Crystal record: Fr3RbAg4 (Pmmm)

Fr3RbAg4 was modelled from Fr3RbAu4 (Pmmm; itself a constructed crystal) by replacing Au by Ag.

Method
The geometry is from r2SCAN (our DFT code, 500 eV cutoff) under symmetry constraints. Values from the hybrid HSE06 (our DFT code) and PBEsol (our DFT code) follow a separate relaxation.

Computing times, on virtual CPUs of a shared AMD EPYC server
Method | k-points | One run
r2SCAN (our DFT code) | 9×6×3 | 2.6 min on 1 CPU
r2SCAN (VASP) | 9×6×3 | not given
PBEsol (our DFT code) | 9×6×3 | 95 s on 1 CPU
r2SCAN+SOC (our DFT code) | 9×6×3 | 95 s on 4 CPUs
TASK (VASP) | 9×6×3 | not given
HSE12+SOC (our DFT code) | 5×4×2 | 6.7 min on 16 CPUs
HSE06 (our DFT code) | 9×6×3 | 64 s on 16 CPUs
One run is the wall time to compute the 8-atom cell from scratch, at fixed geometry with those k-points, plus any analysis of its bands, orbitals and charges, which differs between methods.

HSE06 tends to make a metal's bands too wide and its moments too large, so a GGA is often nearer to measurement. The density of states is a broadened average over interpolated bands, and can be 20% or more from the value at the Fermi level itself.

Structure
The crystal is orthorhombic (Pmmm). Its primitive cell in JSON:
{"lattice_angstrom": [[4.4291, 0.0, 0.0], [0.0, 6.2962, 0.0], [0.0, 0.0, 12.5676]], "species": ["Rb", "Ag", "Ag", "Ag", "Ag", "Fr", "Fr", "Fr"], "fractional": [[0.0, 0.0, 0.5], [0.5, 0.5, 0.0], [0.5, 0.5, 0.5], [0.5, 0.0, 0.2608], [0.5, 0.0, 0.7392], [0.0, 0.0, 0.0], [0.0, 0.5, 0.2514], [0.0, 0.5, 0.7486]]}

Properties
Property | r2SCAN | HSE06 | PBEsol
Formation energy (eV/atom) | 0.156 | 0.153 | 0.251
Volume per atom (Å³) | 43.81 | 47.52 | 39.93
Bulk modulus (GPa) | 9 | n/a | 10
Density of states at E_F (states/eV per atom) | 0.05 | 0.06 | 0.06
Shear modulus (GPa) | 6 | n/a | 6

It has no band gap in r2SCAN. It has none in HSE06 either. TASK in the program VASP disagrees on the band gap, giving 0.58 eV.

Stability
At 0 K, PBEsol finds a vibration that is very soft or unstable, though HSE06 finds no imaginary vibration at the zone centre. In r2SCAN it is unstable against its elements.